Relaxed structures: YTaGe

In YTaGe, every Ge atom was replaced by Ga or Pb. Each began in the structure of YTaGe, and the atoms and the lattice relaxed within its symmetry.

YTaGe (P4/nmm), relaxed in AM05 (VASP):
{"group": "P4/nmm", "origin": 2, "cell": {"a": 3.993, "c": 7.726}, "sites": [["Ge", "2c", 0.25, 0.25, 0.2471], ["Ta", "2a", 0.25, 0.75, 0], ["Y", "2c", 0.25, 0.25, 0.6498]]}

YTaGe (P4/nmm), relaxed in BEEF-vdW (VASP):
{"group": "P4/nmm", "origin": 2, "cell": {"a": 4.045, "c": 7.787}, "sites": [["Ge", "2c", 0.25, 0.25, 0.2489], ["Ta", "2a", 0.25, 0.75, 0], ["Y", "2c", 0.25, 0.25, 0.6505]]}

YTaGe (P4/nmm), relaxed in r2SCAN+rVV10 (our DFT code):
{"group": "P4/nmm", "origin": 2, "cell": {"a": 4.017, "c": 7.76}, "sites": [["Ge", "2c", 0.25, 0.25, 0.2469], ["Ta", "2a", 0.25, 0.75, 0], ["Y", "2c", 0.25, 0.25, 0.6505]]}

YTaGe (P4/nmm), relaxed in HSE06 (our DFT code):
{"group": "P4/nmm", "origin": 2, "cell": {"a": 4.035, "c": 7.76}, "sites": [["Ge", "2c", 0.25, 0.25, 0.2459], ["Ta", "2a", 0.25, 0.75, 0], ["Y", "2c", 0.25, 0.25, 0.6522]]}

YTaGe (P4/nmm), relaxed in HISS (our DFT code):
{"group": "P4/nmm", "origin": 2, "cell": {"a": 4.028, "c": 7.748}, "sites": [["Ge", "2c", 0.25, 0.25, 0.2452], ["Ta", "2a", 0.25, 0.75, 0], ["Y", "2c", 0.25, 0.25, 0.6527]]}

YTaGa (P4/nmm), relaxed in PBEsol (our DFT code):
{"group": "P4/nmm", "origin": 2, "cell": {"a": 4.004, "c": 7.906}, "sites": [["Ga", "2c", 0.25, 0.25, 0.2467], ["Ta", "2a", 0.25, 0.75, 0], ["Y", "2c", 0.25, 0.25, 0.6591]]}

YTaGa (P4/nmm), relaxed in AM05 (VASP):
{"group": "P4/nmm", "origin": 2, "cell": {"a": 4.003, "c": 7.907}, "sites": [["Ga", "2c", 0.25, 0.25, 0.246], ["Ta", "2a", 0.25, 0.75, 0], ["Y", "2c", 0.25, 0.25, 0.6595]]}

YTaGa (P4/nmm), relaxed in BEEF-vdW (VASP):
{"group": "P4/nmm", "origin": 2, "cell": {"a": 4.064, "c": 7.973}, "sites": [["Ga", "2c", 0.25, 0.25, 0.249], ["Ta", "2a", 0.25, 0.75, 0], ["Y", "2c", 0.25, 0.25, 0.6604]]}

YTaGa (P4/nmm), relaxed in r2SCAN+rVV10 (our DFT code):
{"group": "P4/nmm", "origin": 2, "cell": {"a": 4.03, "c": 7.962}, "sites": [["Ga", "2c", 0.25, 0.25, 0.2461], ["Ta", "2a", 0.25, 0.75, 0], ["Y", "2c", 0.25, 0.25, 0.6618]]}

YTaGa (P4/nmm), relaxed in HSE06 (our DFT code):
{"group": "P4/nmm", "origin": 2, "cell": {"a": 4.041, "c": 8.031}, "sites": [["Ga", "2c", 0.25, 0.25, 0.2441], ["Ta", "2a", 0.25, 0.75, 0], ["Y", "2c", 0.25, 0.25, 0.6629]]}

YTaGa (P4/nmm), relaxed in HISS (our DFT code):
{"group": "P4/nmm", "origin": 2, "cell": {"a": 4.037, "c": 8.015}, "sites": [["Ga", "2c", 0.25, 0.25, 0.2432], ["Ta", "2a", 0.25, 0.75, 0], ["Y", "2c", 0.25, 0.25, 0.6634]]}

YTaPb (P4/nmm), relaxed in PBEsol (our DFT code):
{"group": "P4/nmm", "origin": 2, "cell": {"a": 4.192, "c": 8.08}, "sites": [["Pb", "2c", 0.25, 0.25, 0.2608], ["Ta", "2a", 0.25, 0.75, 0], ["Y", "2c", 0.25, 0.25, 0.6571]]}

YTaPb (P4/nmm), relaxed in AM05 (VASP):
{"group": "P4/nmm", "origin": 2, "cell": {"a": 4.191, "c": 8.087}, "sites": [["Pb", "2c", 0.25, 0.25, 0.2612], ["Ta", "2a", 0.25, 0.75, 0], ["Y", "2c", 0.25, 0.25, 0.6577]]}

YTaPb (P4/nmm), relaxed in BEEF-vdW (VASP):
{"group": "P4/nmm", "origin": 2, "cell": {"a": 4.27, "c": 8.155}, "sites": [["Pb", "2c", 0.25, 0.25, 0.2638], ["Ta", "2a", 0.25, 0.75, 0], ["Y", "2c", 0.25, 0.25, 0.662]]}

YTaPb (P4/nmm), relaxed in r2SCAN+rVV10 (our DFT code):
{"group": "P4/nmm", "origin": 2, "cell": {"a": 4.22, "c": 8.111}, "sites": [["Pb", "2c", 0.25, 0.25, 0.2604], ["Ta", "2a", 0.25, 0.75, 0], ["Y", "2c", 0.25, 0.25, 0.659]]}

YTaPb (P4/nmm), relaxed in HSE06 (our DFT code):
{"group": "P4/nmm", "origin": 2, "cell": {"a": 4.238, "c": 8.114}, "sites": [["Pb", "2c", 0.25, 0.25, 0.2593], ["Ta", "2a", 0.25, 0.75, 0], ["Y", "2c", 0.25, 0.25, 0.6607]]}

YTaPb (P4/nmm), relaxed in HISS (our DFT code):
{"group": "P4/nmm", "origin": 2, "cell": {"a": 4.23, "c": 8.106}, "sites": [["Pb", "2c", 0.25, 0.25, 0.2587], ["Ta", "2a", 0.25, 0.75, 0], ["Y", "2c", 0.25, 0.25, 0.6608]]}

YTaPb (P4/nmm), held on the lattice of YTaGe, relaxed in r2SCAN (our DFT code):
{"group": "P4/nmm", "origin": 2, "cell": {"a": 4.03, "c": 7.784}, "sites": [["Pb", "2c", 0.25, 0.25, 0.2652], ["Ta", "2a", 0.25, 0.75, 0], ["Y", "2c", 0.25, 0.25, 0.6512]]}

YTaPb (P4/nmm), held on the lattice of YTaGe, relaxed in PBEsol (our DFT code):
{"group": "P4/nmm", "origin": 2, "cell": {"a": 3.992, "c": 7.721}, "sites": [["Pb", "2c", 0.25, 0.25, 0.2659], ["Ta", "2a", 0.25, 0.75, 0], ["Y", "2c", 0.25, 0.25, 0.6499]]}

YTaPb (P4/nmm), held on the lattice of YTaGe, relaxed in AM05 (VASP):
{"group": "P4/nmm", "origin": 2, "cell": {"a": 3.993, "c": 7.726}, "sites": [["Pb", "2c", 0.25, 0.25, 0.2666], ["Ta", "2a", 0.25, 0.75, 0], ["Y", "2c", 0.25, 0.25, 0.6506]]}

YTaPb (P4/nmm), held on the lattice of YTaGe, relaxed in BEEF-vdW (VASP):
{"group": "P4/nmm", "origin": 2, "cell": {"a": 4.045, "c": 7.788}, "sites": [["Pb", "2c", 0.25, 0.25, 0.2679], ["Ta", "2a", 0.25, 0.75, 0], ["Y", "2c", 0.25, 0.25, 0.6524]]}

YTaPb (P4/nmm), held on the lattice of YTaGe, relaxed in r2SCAN+rVV10 (our DFT code):
{"group": "P4/nmm", "origin": 2, "cell": {"a": 4.017, "c": 7.758}, "sites": [["Pb", "2c", 0.25, 0.25, 0.2654], ["Ta", "2a", 0.25, 0.75, 0], ["Y", "2c", 0.25, 0.25, 0.6509]]}

YTaPb (P4/nmm), held on the lattice of YTaGe, relaxed in HSE06 (our DFT code):
{"group": "P4/nmm", "origin": 2, "cell": {"a": 4.035, "c": 7.76}, "sites": [["Pb", "2c", 0.25, 0.25, 0.2649], ["Ta", "2a", 0.25, 0.75, 0], ["Y", "2c", 0.25, 0.25, 0.6529]]}

YTaPb (P4/nmm), held on the lattice of YTaGe, relaxed in HISS (our DFT code):
{"group": "P4/nmm", "origin": 2, "cell": {"a": 4.027, "c": 7.749}, "sites": [["Pb", "2c", 0.25, 0.25, 0.2641], ["Ta", "2a", 0.25, 0.75, 0], ["Y", "2c", 0.25, 0.25, 0.6533]]}
